Relaxed point defects in Zr2HfO6 (P21/c)

Each is one defect in a periodic cell, named by the atoms that it adds and removes. Nearby atoms may have rearranged, and its site needn't be the most stable one. Unless it was free, the lattice is the bulk crystal's, which may come from another functional.

One O vacancy (Hf16O95Zr32), loosely relaxed in r2SCAN:
143
Lattice="-1.7288 0 10.4955 -0.8644 -10.4216 5.2478 15.4234 0 -0.0179" pbc="T T T"
O 4.686 -0.864 0.82
O 9.764 -0.889 0.78
O 14.908 -0.822 0.846
Zr 3.494 -2.382 1.52
Hf 8.593 -2.385 1.517
Zr 13.742 -2.393 1.507
O 0.058 -3.475 1.797
O 5.223 -3.491 1.824
O 10.307 -3.47 1.784
O 1.916 -1.27 2.506
O 7.031 -1.26 2.495
O 12.164 -1.266 2.489
O 2.392 -3.948 2.735
O 7.527 -3.948 2.733
O 12.64 -3.944 2.717
O 14.493 -1.753 3.429
O 4.25 -1.738 3.443
O 9.333 -1.717 3.404
Zr 0.816 -2.825 3.721
Hf 5.962 -2.824 3.71
Zr 11.061 -2.821 3.706
Zr 3.07 -5.426 4.143
Hf 8.163 -5.431 4.142
Zr 13.312 -5.431 4.127
Zr 3.057 -0.218 4.148
Hf 8.16 -0.222 4.141
Zr 13.318 -0.218 4.121
O -0.376 -4.34 4.434
O 4.795 -4.322 4.449
O 9.875 -4.346 4.408
O 6.6 -6.555 5.12
O 1.494 -6.54 5.129
O 11.735 -6.548 5.108
O 1.487 -1.34 5.129
O 6.598 -1.344 5.119
O 11.735 -1.34 5.114
O 12.212 -3.872 5.345
O 1.951 -9.077 5.374
O 7.096 -9.077 5.357
O 12.207 -9.089 5.352
O 1.962 -3.869 5.36
O 7.097 -3.866 5.356
O 8.903 -6.099 6.028
O 14.095 -6.125 6.031
O 8.9 -0.888 6.028
O 14.074 -0.87 6.041
O 3.822 -6.076 6.067
O 3.822 -0.869 6.062
Hf 5.529 -10.197 6.336
Zr 10.624 -10.205 6.333
Zr 0.385 -4.99 6.347
Hf 5.533 -4.989 6.335
Zr 10.632 -4.995 6.326
Zr 0.359 -10.166 6.383
Zr 2.627 -7.589 6.767
Hf 7.729 -7.593 6.765
Zr 12.89 -7.615 6.755
Zr 2.636 -2.39 6.77
Hf 7.731 -2.385 6.765
Zr 12.879 -2.381 6.752
O 9.437 -8.682 7.034
O 9.443 -3.472 7.032
O 4.347 -8.71 7.077
O -0.813 -3.479 7.057
O 4.363 -3.494 7.073
O 6.163 -6.473 7.743
O 11.314 -6.477 7.737
O 6.167 -1.262 7.742
O 11.302 -1.265 7.739
O 1.064 -6.464 7.755
O 1.057 -1.265 7.752
O 1.459 -9.162 7.974
O 6.659 -9.159 7.98
O 11.77 -9.154 7.968
O 1.53 -3.937 7.986
O 6.664 -3.95 7.981
O 11.78 -3.941 7.965
O 13.639 -6.976 8.635
O 3.381 -6.958 8.693
O 8.468 -6.927 8.651
O 3.391 -1.735 8.689
O 8.469 -1.719 8.652
O 13.643 -1.714 8.682
Zr -0.061 -8.031 8.97
Hf 5.094 -8.039 8.959
Zr 10.193 -8.036 8.954
Zr -0.046 -2.819 8.974
Hf 5.1 -2.825 8.959
Zr 10.198 -2.827 8.951
Zr 2.203 -5.424 9.395
Hf 7.296 -5.433 9.389
Zr 12.449 -5.438 9.367
Zr 2.198 -0.217 9.4
Hf 7.299 -0.223 9.389
Zr 12.437 -0.21 9.39
O -1.229 -9.559 9.663
O 9.006 -9.556 9.657
O 3.92 -9.533 9.694
O -1.237 -4.349 9.668
O 3.93 -4.321 9.696
O 9.009 -4.348 9.656
O 5.733 -6.555 10.367
O 10.871 -6.555 10.359
O 0.63 -6.534 10.381
O 0.62 -1.331 10.375
O 5.734 -1.343 10.367
O 10.874 -1.347 10.361
O 1.109 -9.088 10.622
O 6.226 -9.079 10.603
O 11.342 -9.088 10.593
O 1.093 -3.865 10.609
O 6.232 -3.866 10.604
O 11.348 -3.883 10.588
O 2.962 -6.077 11.315
O 8.035 -6.1 11.276
O 13.22 -6.105 11.268
Zr -0.475 -10.203 11.598
Hf 4.665 -10.201 11.581
Zr 9.763 -10.206 11.577
Zr -0.475 -4.999 11.589
Hf 4.667 -4.988 11.584
Zr 9.763 -4.996 11.574
Zr 1.773 -7.601 12.018
Hf 6.863 -7.596 12.012
Zr 12.014 -7.602 11.998
O -1.683 -8.709 12.321
O 3.499 -8.707 12.323
O 8.577 -8.68 12.28
O 0.191 -6.481 13.003
O 5.303 -6.471 12.992
O 10.439 -6.478 12.982
O 0.658 -9.153 13.246
O 5.802 -9.161 13.229
O 10.909 -9.154 13.222
O 2.528 -6.95 13.938
O 7.603 -6.929 13.899
O 12.782 -6.928 13.897
Zr -0.916 -8.028 14.23
Hf 4.238 -8.039 14.208
Zr 9.328 -8.03 14.203
O 8.147 -9.56 14.905
O 3.064 -9.531 14.948
O -2.143 -9.497 14.995

One O vacancy (Hf16O95Zr32, charge -2, atomic moments summing to 1.4 μB), loosely relaxed in r2SCAN:
143
Lattice="-1.7288 0 10.4955 -0.8644 -10.4216 5.2478 15.4234 0 -0.0179" pbc="T T T"
O 4.683 -0.859 0.813
O 9.761 -0.886 0.787
O 14.926 -0.867 0.81
Zr 3.487 -2.39 1.502
Hf 8.59 -2.387 1.514
Zr 13.749 -2.395 1.516
O 0.061 -3.479 1.817
O 5.237 -3.477 1.796
O 10.307 -3.467 1.787
O 1.916 -1.275 2.5
O 7.032 -1.255 2.488
O 12.164 -1.271 2.494
O 2.408 -3.947 2.721
O 7.53 -3.949 2.724
O 12.643 -3.949 2.734
O 14.491 -1.764 3.437
O 4.249 -1.747 3.433
O 9.329 -1.725 3.409
Zr 0.819 -2.849 3.737
Hf 5.962 -2.822 3.693
Zr 11.067 -2.826 3.714
Hf 8.162 -5.431 4.135
Zr 3.055 -0.215 4.133
Hf 8.164 -0.22 4.138
Zr 13.322 -0.22 4.139
Zr 3.07 -5.431 4.15
Zr 13.339 -5.434 4.161
O -0.346 -4.371 4.438
O 9.876 -4.353 4.407
O 4.817 -4.332 4.412
O 1.473 -6.558 5.142
O 6.611 -6.56 5.107
O 11.722 -6.556 5.125
O 1.489 -1.343 5.126
O 6.601 -1.348 5.111
O 11.728 -1.349 5.123
O 1.951 -9.085 5.34
O 12.198 -9.087 5.349
O 2.009 -3.876 5.344
O 7.106 -3.864 5.346
O 7.097 -9.078 5.355
O 12.207 -3.879 5.353
O 3.864 -6.077 6.024
O 8.896 -6.095 6.032
O 8.895 -0.886 6.034
O 14.063 -6.091 6.066
O 3.822 -0.853 6.059
O 14.063 -0.861 6.058
Zr 0.394 -10.196 6.344
Hf 5.516 -10.184 6.334
Zr 10.629 -10.208 6.336
Hf 5.527 -4.989 6.316
Zr 10.633 -4.999 6.336
Zr 0.453 -5.051 6.412
Hf 7.728 -7.597 6.767
Zr 12.879 -7.596 6.765
Zr 2.573 -7.532 6.806
Zr 2.624 -2.389 6.759
Hf 7.727 -2.389 6.763
Zr 12.895 -2.399 6.768
O -0.805 -8.682 7.042
O 9.445 -8.678 7.031
O 4.387 -3.47 7.044
O 9.44 -3.467 7.032
O 4.381 -8.694 7.073
O -0.797 -3.472 7.058
O 6.171 -6.466 7.736
O 11.274 -6.478 7.749
O 6.173 -1.254 7.734
O 11.283 -1.27 7.749
O 1.05 -1.249 7.751
O 1.555 -9.169 7.968
O 6.688 -9.161 7.981
O 11.771 -9.166 7.973
O 1.578 -3.889 7.962
O 6.675 -3.947 7.978
O 11.761 -3.95 7.979
O 3.373 -6.977 8.71
O 13.612 -6.961 8.687
O 8.464 -6.936 8.659
O 3.392 -1.733 8.684
O 8.462 -1.724 8.659
O 13.623 -1.743 8.68
Zr -0.028 -8.006 8.948
Hf 5.082 -8.043 8.938
Hf 5.094 -2.829 8.947
Zr 10.203 -8.036 8.959
Zr -0.047 -2.86 8.953
Zr 10.194 -2.826 8.96
Zr 2.168 -5.432 9.318
Hf 7.294 -5.433 9.387
Zr 12.441 -5.439 9.393
Zr 2.188 -0.212 9.387
Hf 7.292 -0.222 9.39
Zr 12.447 -0.227 9.384
O -1.228 -9.581 9.658
O 9.014 -9.567 9.657
O 3.936 -9.548 9.684
O 9.01 -4.355 9.658
O -1.282 -4.332 9.706
O 3.949 -4.327 9.665
O 5.738 -6.559 10.359
O 10.846 -6.558 10.382
O 0.616 -6.54 10.354
O 0.622 -1.341 10.375
O 5.738 -1.349 10.36
O 10.863 -1.346 10.372
O 1.107 -9.078 10.599
O 6.233 -9.081 10.602
O 11.339 -9.087 10.602
O 1.086 -3.87 10.595
O 6.244 -3.867 10.601
O 11.328 -3.875 10.608
O 2.959 -6.073 11.305
O 8.031 -6.096 11.284
O 13.195 -6.084 11.309
Zr -0.477 -10.199 11.581
Hf 4.662 -10.202 11.571
Zr 9.768 -10.213 11.583
Zr -0.477 -4.996 11.585
Hf 4.652 -4.992 11.554
Zr 9.765 -5 11.592
Zr 1.776 -7.587 11.991
Hf 6.862 -7.598 12.008
Zr 12.013 -7.602 12.012
O -1.671 -8.685 12.299
O 3.511 -8.696 12.303
O 8.578 -8.68 12.28
O 0.185 -6.485 13.003
O 5.306 -6.469 12.98
O 10.432 -6.481 13.003
O 0.672 -9.151 13.221
O 5.803 -9.159 13.229
O 10.904 -9.159 13.224
O 2.528 -6.957 13.917
O 12.768 -6.964 13.928
O 7.601 -6.934 13.903
Zr -0.902 -8.043 14.224
Hf 4.23 -8.035 14.197
Zr 9.333 -8.034 14.21
O -2.114 -9.557 14.922
O 8.141 -9.564 14.905
O 3.071 -9.536 14.93

One O vacancy (Hf16O95Zr32, charge -1, atomic moments summing to 0.7 μB), relaxed in r2SCAN:
143
Lattice="-1.7288 0 10.4955 -0.8644 -10.4216 5.2478 15.4234 0 -0.0179" pbc="T T T"
O 4.679 -0.86 0.815
O 9.763 -0.886 0.78
O 14.929 -0.873 0.799
Zr 3.49 -2.389 1.508
Hf 8.588 -2.384 1.51
Zr 13.748 -2.394 1.507
O 0.062 -3.482 1.803
O 5.234 -3.481 1.799
O 10.306 -3.468 1.78
O 1.917 -1.269 2.5
O 7.03 -1.256 2.488
O 12.165 -1.269 2.489
O 7.531 -3.95 2.722
O 2.401 -3.949 2.725
O 12.639 -3.948 2.724
O 14.491 -1.76 3.429
O 4.25 -1.747 3.437
O 9.33 -1.723 3.403
Zr 0.817 -2.841 3.728
Hf 5.967 -2.824 3.694
Zr 11.063 -2.827 3.705
Zr 3.077 -5.435 4.145
Hf 8.16 -5.433 4.131
Zr 13.335 -5.432 4.142
Zr 3.058 -0.218 4.132
Hf 8.159 -0.222 4.135
Zr 13.311 -0.224 4.129
O -0.344 -4.369 4.416
O 9.874 -4.352 4.403
O 4.812 -4.329 4.415
O 1.472 -6.551 5.136
O 6.61 -6.558 5.106
O 11.728 -6.554 5.114
O 1.487 -1.344 5.126
O 6.597 -1.347 5.111
O 11.729 -1.349 5.116
O 1.944 -9.085 5.338
O 12.198 -9.086 5.343
O 7.105 -3.864 5.343
O 12.206 -3.88 5.344
O 7.097 -9.078 5.352
O 1.999 -3.872 5.35
O 3.868 -6.079 6.017
O 8.9 -6.098 6.025
O 14.07 -6.1 6.045
O 8.896 -0.887 6.028
O 3.815 -0.863 6.063
O 14.059 -0.865 6.052
Zr 0.387 -10.195 6.34
Hf 5.516 -10.183 6.334
Zr 10.627 -10.205 6.33
Hf 5.532 -4.993 6.315
Zr 10.628 -4.997 6.327
Zr 0.437 -5.032 6.374
Hf 7.724 -7.596 6.761
Zr 12.88 -7.598 6.75
Zr 2.583 -7.537 6.794
Zr 2.633 -2.392 6.762
Hf 7.726 -2.388 6.758
Zr 12.891 -2.402 6.755
O -0.823 -8.698 7.048
O 9.441 -8.678 7.028
O 9.44 -3.469 7.027
O 4.376 -8.701 7.078
O -0.809 -3.475 7.055
O 4.371 -3.484 7.053
O 6.167 -6.469 7.736
O 11.294 -6.478 7.742
O 1.054 -1.264 7.748
O 6.167 -1.26 7.734
O 11.294 -1.268 7.74
O 1.52 -9.157 7.983
O 6.683 -9.16 7.98
O 11.768 -9.159 7.972
O 1.493 -3.936 7.982
O 6.671 -3.947 7.975
O 11.768 -3.947 7.97
O 3.356 -6.984 8.71
O 8.468 -6.931 8.651
O 13.636 -6.94 8.665
O 3.383 -1.75 8.689
O 8.464 -1.722 8.652
O 13.625 -1.734 8.671
Hf 5.081 -8.045 8.937
Zr -0.05 -8.033 8.968
Zr 10.195 -8.037 8.954
Zr -0.063 -2.829 8.966
Hf 5.103 -2.826 8.95
Zr 10.193 -2.825 8.953
Zr 2.203 -5.419 9.336
Hf 7.291 -5.434 9.382
Zr 12.442 -5.433 9.38
Zr 2.192 -0.211 9.39
Hf 7.292 -0.223 9.386
Zr 12.442 -0.22 9.379
O -1.233 -9.591 9.661
O 3.929 -9.55 9.689
O 9.011 -9.565 9.653
O 9.011 -4.354 9.652
O -1.263 -4.332 9.689
O 3.959 -4.335 9.667
O 0.629 -6.533 10.31
O 5.736 -6.559 10.356
O 10.865 -6.557 10.367
O 0.619 -1.334 10.372
O 5.736 -1.349 10.359
O 10.863 -1.346 10.365
O 1.098 -9.081 10.604
O 6.229 -9.083 10.598
O 11.342 -9.088 10.593
O 1.085 -3.86 10.6
O 6.243 -3.868 10.599
O 11.338 -3.877 10.596
O 2.963 -6.079 11.312
O 8.035 -6.1 11.274
O 13.208 -6.09 11.29
Zr -0.48 -10.21 11.587
Hf 4.667 -10.204 11.574
Zr 9.764 -10.211 11.578
Zr -0.474 -4.992 11.582
Hf 4.661 -4.993 11.564
Zr 9.762 -4.997 11.581
Zr 1.782 -7.592 11.992
Hf 6.86 -7.598 12.002
Zr 12.018 -7.604 12.004
O -1.668 -8.691 12.295
O 3.503 -8.706 12.308
O 8.576 -8.681 12.274
O 0.198 -6.485 12.981
O 5.304 -6.473 12.98
O 10.439 -6.479 12.989
O 0.671 -9.158 13.219
O 5.801 -9.162 13.224
O 10.906 -9.157 13.215
O 2.529 -6.961 13.918
O 12.773 -6.958 13.914
O 7.602 -6.932 13.894
Zr -0.903 -8.041 14.218
Hf 4.234 -8.04 14.2
Zr 9.331 -8.033 14.2
O -2.116 -9.551 14.919
O 8.142 -9.561 14.9
O 3.069 -9.54 14.931

One O vacancy (Hf32O191Zr64, charge +2), relaxed in r2SCAN:
287
Lattice="1.7288 10.4216 -10.4955 1.7288 -10.4216 -10.4955 -15.4234 0 0.0179" pbc="T T T"
O 2.947 -0.736 -20.065
Zr -10.6 0.052 -19.972
Hf -5.569 0.216 -19.884
Zr -0.5 0.213 -19.891
O -1.655 1.763 -19.194
O -6.792 1.688 -19.144
O -9.993 -1.301 -18.468
O -4.94 -1.264 -18.478
O 0.198 -1.244 -18.478
O -9.917 1.294 -18.357
O 0.685 1.304 -18.27
O -4.461 1.264 -18.248
O -2.639 -1.72 -17.568
O 2.525 -1.75 -17.535
O -7.697 -1.744 -17.521
Zr -11.155 -2.834 -17.254
Zr -0.909 -2.821 -17.266
Hf -6.014 2.383 -17.266
Hf -5.983 -2.837 -17.248
Zr -0.942 2.379 -17.249
Zr -11.121 2.49 -17.115
Zr 1.348 -0.207 -16.853
Zr -8.909 -0.236 -16.826
Hf -3.819 -0.229 -16.838
O -12.337 -4.35 -16.559
O -2.091 -4.349 -16.569
O -12.326 0.898 -16.622
O -2.107 0.859 -16.572
O -7.173 -4.323 -16.528
O -7.216 0.898 -16.537
O -10.485 -1.329 -15.86
O -5.376 -1.342 -15.854
O -0.231 -1.338 -15.861
O -5.375 3.865 -15.861
O -0.22 3.87 -15.874
O -10.459 3.896 -15.799
O -10.012 -3.868 -15.618
O -4.869 -3.865 -15.618
O 0.243 -3.876 -15.635
O -4.896 1.34 -15.628
O 0.23 1.332 -15.637
O -9.99 1.358 -15.617
O -3.075 -0.884 -14.951
O 2.142 4.291 -14.989
O -8.161 -0.864 -14.936
O 2.108 -0.856 -14.948
O -3.07 4.328 -14.947
O -8.133 4.353 -14.907
Zr -1.342 -4.991 -14.651
Zr -11.585 -5.003 -14.637
Hf -6.439 -4.984 -14.643
Zr -11.581 0.211 -14.635
Hf -6.437 0.217 -14.642
Zr -1.344 0.208 -14.642
Zr -11.584 5.439 -14.613
Hf -6.417 5.43 -14.633
Zr -1.344 5.432 -14.646
Zr -9.34 -2.398 -14.206
Hf -4.241 -2.382 -14.208
Zr 0.915 -2.388 -14.231
Zr -9.301 2.829 -14.17
Hf -4.239 2.824 -14.213
Zr 0.909 2.814 -14.227
O -2.525 1.744 -13.952
O -12.781 -3.489 -13.924
O -7.612 -3.489 -13.906
O -2.527 -3.466 -13.946
O -12.765 1.735 -13.942
O -7.599 1.709 -13.894
O -12.799 6.931 -13.901
O -7.594 6.926 -13.91
O -2.514 6.965 -13.944
O -10.914 -6.482 -13.221
O -5.812 -6.467 -13.235
O -0.668 -6.479 -13.233
O -10.919 -1.266 -13.233
O -5.812 -1.258 -13.235
O -0.666 -1.265 -13.239
O -5.796 3.948 -13.231
O -10.901 3.95 -13.212
O -0.66 3.952 -13.246
O -10.444 -3.946 -12.991
O -5.313 -3.943 -12.997
O -0.193 -3.943 -13.013
O -10.437 1.266 -12.997
O -5.296 1.26 -12.999
O -0.191 1.27 -13.012
O -10.439 6.479 -12.996
O -5.291 6.471 -12.996
O -0.187 6.493 -13.002
O 1.697 -6.895 -12.357
O -8.584 -6.958 -12.281
O -3.516 -6.917 -12.328
O -8.584 -1.738 -12.294
O -3.5 -1.711 -12.329
O 1.672 -1.729 -12.322
O -8.563 3.469 -12.274
O -3.496 3.489 -12.327
O 1.68 3.494 -12.329
Zr -12.014 -8.019 -12.009
Hf -6.859 -8.027 -12.024
Zr -1.81 -8.027 -12.046
Zr -12.026 -2.824 -12.008
Hf -6.873 -2.819 -12.018
Zr -1.77 -2.811 -12.032
Zr -12.015 2.393 -12.011
Hf -6.847 2.378 -12.006
Zr -1.772 2.388 -12.023
Zr -12.018 7.581 -12.024
Hf -6.85 7.587 -12.016
Zr -1.769 7.608 -12.018
Zr -9.764 -5.425 -11.588
Hf -4.692 -5.421 -11.592
Zr 0.476 -5.43 -11.616
Zr -9.765 -0.213 -11.584
Hf -4.669 -0.219 -11.588
Zr 0.481 -0.214 -11.599
Zr -9.755 4.996 -11.575
Hf -4.658 4.988 -11.588
Zr 0.477 4.997 -11.601
O -2.96 -9.567 -11.324
O -8.016 -9.54 -11.289
O -13.236 -4.331 -11.272
O -8.046 -4.322 -11.281
O -2.986 -4.318 -11.321
O -13.209 0.878 -11.304
O -8.037 0.891 -11.28
O -2.957 0.865 -11.321
O -13.208 6.093 -11.301
O -8.031 6.1 -11.277
O -2.947 6.074 -11.325
O -13.298 -9.364 -11.073
O -11.347 -6.555 -10.592
O -6.245 -6.549 -10.611
O -1.161 -6.507 -10.62
O -11.341 -1.343 -10.607
O -6.24 -1.337 -10.61
O -1.1 -1.34 -10.612
O -11.342 3.88 -10.598
O -6.225 3.868 -10.607
O -1.093 3.874 -10.618
O -11.338 9.084 -10.605
O -6.235 9.076 -10.605
O -1.059 9.11 -10.603
O -10.836 -9.103 -10.394
O -5.736 -9.073 -10.367
O -0.651 -9.035 -10.374
O -10.892 -3.884 -10.365
O -5.748 -3.858 -10.372
O -0.633 -3.875 -10.385
O -10.872 1.343 -10.375
O -5.733 1.347 -10.373
O -0.625 1.337 -10.385
O -10.866 6.561 -10.377
O -5.726 6.552 -10.373
O -0.623 6.568 -10.381
O 1.264 -6.242 -9.731
O -9.024 -6.078 -9.653
O -3.954 -6.078 -9.697
O -9.014 -0.86 -9.662
O -3.939 -0.878 -9.698
O 1.246 -0.889 -9.694
O -3.926 4.327 -9.699
O 1.239 4.347 -9.687
O -9.007 4.351 -9.659
O -9.015 9.549 -9.672
O -3.936 9.538 -9.696
Zr -12.466 -5.003 -9.383
Hf -7.302 -4.982 -9.391
Zr -2.262 -4.924 -9.413
Zr -12.448 0.216 -9.389
Hf -7.303 0.229 -9.395
Zr -2.205 0.22 -9.397
Zr -12.446 5.423 -9.386
Hf -7.278 5.415 -9.397
Zr -2.2 5.432 -9.4
Zr -10.21 -7.587 -8.975
Hf -5.116 -7.585 -8.967
Zr -0.175 -7.502 -9.023
Zr -10.197 -2.389 -8.966
Hf -5.126 -2.362 -8.966
Zr 0.041 -2.384 -8.976
Zr -10.197 2.821 -8.96
Hf -5.095 2.826 -8.961
Zr 0.049 2.82 -8.976
Hf -5.104 8.03 -8.961
Zr 0.047 8.038 -8.955
Zr -10.144 7.987 -8.943
O -13.672 -3.527 -8.662
O -8.473 -3.491 -8.66
O -3.409 -3.431 -8.692
O -13.642 1.724 -8.675
O -8.469 1.722 -8.658
O -3.386 1.745 -8.694
O -13.618 6.987 -8.7
O -3.382 6.963 -8.697
O -8.446 6.913 -8.642
O -11.817 -6.487 -7.953
O -6.687 -6.476 -7.987
O -1.577 -6.436 -7.999
O -11.781 -1.279 -7.982
O -6.677 -1.256 -7.983
O -1.532 -1.263 -7.982
O -11.777 3.937 -7.978
O -6.662 3.946 -7.984
O -1.528 3.953 -7.99
O -11.307 -3.953 -7.75
O -6.171 -3.948 -7.751
O -1.072 -3.938 -7.755
O -1.056 1.27 -7.757
O -1.047 6.494 -7.765
O -11.304 1.258 -7.75
O -6.166 1.262 -7.75
O -11.299 6.461 -7.749
O -6.154 6.469 -7.747
O 0.827 -7.018 -7.201
O -4.38 -6.932 -7.071
O -4.375 -1.712 -7.069
O 0.812 -1.732 -7.068
O -4.36 3.491 -7.074
O 0.809 3.478 -7.072
O -9.491 -6.983 -7.039
O -9.449 -1.75 -7.037
O -9.444 3.464 -7.036
Zr -12.88 -2.819 -6.765
Hf -7.725 -2.815 -6.772
Zr -2.644 -2.81 -6.765
Zr -12.882 2.388 -6.764
Hf -7.729 2.383 -6.771
Zr -2.634 2.388 -6.771
Zr -0.386 4.988 -6.358
Zr -10.603 -5.398 -6.331
Hf -5.543 -5.425 -6.338
Zr -0.378 -5.416 -6.35
Zr -10.626 -0.216 -6.34
Hf -5.537 -0.213 -6.337
Zr -0.384 -0.215 -6.347
Zr -10.626 4.985 -6.337
Hf -5.531 4.984 -6.34
O -14.065 -4.36 -6.051
O -3.819 -4.349 -6.074
O -3.823 0.866 -6.066
O -8.888 -4.33 -6.042
O -14.083 0.885 -6.031
O -8.898 0.883 -6.037
O -12.204 -1.343 -5.355
O -7.097 -1.341 -5.359
O -1.967 -1.344 -5.351
O -12.205 3.87 -5.352
O -7.101 3.87 -5.361
O -1.962 3.868 -5.362
O -11.739 -3.874 -5.12
O -6.595 -3.863 -5.124
O -1.47 -3.881 -5.135
O -11.738 1.337 -5.123
O -6.601 1.349 -5.125
O -1.491 1.329 -5.127
O -4.797 4.324 -4.452
O 0.392 4.306 -4.463
O -9.874 -0.859 -4.413
O -4.797 -0.88 -4.445
O 0.384 -0.899 -4.445
O -9.877 4.351 -4.41
Zr -13.309 0.206 -4.137
Hf -8.16 0.223 -4.148
Zr -3.074 0.219 -4.147
Zr -11.046 -2.389 -3.718
Hf -5.964 -2.379 -3.716
Zr -0.832 -2.372 -3.716
Zr -11.058 2.82 -3.717
Hf -5.982 2.836 -3.727
Zr -0.816 2.822 -3.728
O -14.545 1.66 -3.354
O -9.332 1.72 -3.412
O -4.263 1.75 -3.45
O -12.625 -1.273 -2.726
O -7.526 -1.26 -2.736
O -2.386 -1.253 -2.726
O -12.171 1.266 -2.504
O -7.03 1.265 -2.501
O -1.931 1.274 -2.493
O -10.289 -1.75 -1.797
O -5.225 -1.715 -1.821
O -0.023 -1.648 -1.775
Zr -11.441 -0.208 -1.121
Hf -6.41 -0.222 -1.097
Zr -1.261 -0.169 -1.077
